Relaxed structures: HfAg3S4

One point defect at a time was put into HfAg3S4: S vacancy; Hf vacancy; Ag-on-Hf antisite. The perfect cell has 32 atoms. Its lattice was held, and the atoms relaxed.

A neutral S vacancy in HfAg3S4 (P-43m), 32-atom cell, relaxed in r2SCAN:
{"group": "R3", "cell": {"a": 17.279, "c": 10.581}, "sites": [["Ag", "9b", 0.0839, 0.6674, 0.1728], ["Ag", "9b", 0.0842, 0.4151, 0.1693], ["Ag", "9b", 0.0969, 0.9, 0.133], ["Ag", "9b", 0.1725, 0.0844, 0.8395], ["Hf", "3a", 0, 0, 0.0058], ["Hf", "9b", 0.0025, 0.5013, 0.0073], ["S", "9b", 0.0043, 0.5012, 0.234], ["S", "9b", 0.0145, 0.7581, 0.2614], ["S", "9b", 0.0152, 0.2554, 0.2586], ["S", "9b", 0.0714, 0.9259, 0.9193], ["S", "9b", 0.1844, 0.092, 0.5984]]}

A neutral S vacancy in HfAg3S4 (P-43m), 32-atom cell, relaxed in PBEsol:
{"group": "R3", "cell": {"a": 16.966, "c": 10.389}, "sites": [["Ag", "9b", 0.0842, 0.6678, 0.1709], ["Ag", "9b", 0.0842, 0.4163, 0.1707], ["Ag", "9b", 0.0977, 0.902, 0.1351], ["Ag", "9b", 0.1707, 0.0853, 0.8381], ["Hf", "3a", 0, 0, 0.0093], ["Hf", "9b", 0.0017, 0.5008, 0.0073], ["S", "9b", 0.0032, 0.5015, 0.2376], ["S", "9b", 0.0127, 0.7571, 0.2591], ["S", "9b", 0.0128, 0.2555, 0.2588], ["S", "9b", 0.0737, 0.9262, 0.9183], ["S", "9b", 0.1811, 0.0905, 0.5966]]}

A neutral Hf vacancy in HfAg3S4 (P-43m), 32-atom cell, relaxed in r2SCAN:
{"group": "I-43m", "cell": {"a": 12.218}, "sites": [["Ag", "12d", 0, 0.25, 0.5], ["Ag", "12e", 0, 0, 0.2304], ["Hf", "6b", 0, 0, 0.5], ["S", "8c", 0.1115, 0.1115, 0.8885], ["S", "24g", 0.111, 0.111, 0.3825]]}

A neutral Hf vacancy in HfAg3S4 (P-43m), 32-atom cell, relaxed in PBEsol:
{"group": "I-43m", "cell": {"a": 11.997}, "sites": [["Ag", "12d", 0, 0.25, 0.5], ["Ag", "12e", 0, 0, 0.2334], ["Hf", "6b", 0, 0, 0.5], ["S", "8c", 0.1112, 0.1112, 0.8888], ["S", "24g", 0.1131, 0.1131, 0.381]]}

A neutral Ag-on-Hf antisite in HfAg3S4 (P-43m), 32-atom cell, relaxed in r2SCAN:
{"group": "I-43m", "cell": {"a": 12.218}, "sites": [["Ag", "2a", 0, 0, 0], ["Ag", "12d", 0, 0.25, 0.5], ["Ag", "12e", 0, 0, 0.2425], ["Hf", "6b", 0, 0, 0.5], ["S", "8c", 0.1162, 0.1162, 0.8838], ["S", "24g", 0.1126, 0.1126, 0.3849]]}

A neutral Ag-on-Hf antisite in HfAg3S4 (P-43m), 32-atom cell, relaxed in PBEsol:
{"group": "I-43m", "cell": {"a": 11.997}, "sites": [["Ag", "2a", 0, 0, 0], ["Ag", "12d", 0, 0.25, 0.5], ["Ag", "12e", 0, 0, 0.244], ["Hf", "6b", 0, 0, 0.5], ["S", "8c", 0.1171, 0.1171, 0.8829], ["S", "24g", 0.1147, 0.1147, 0.3833]]}
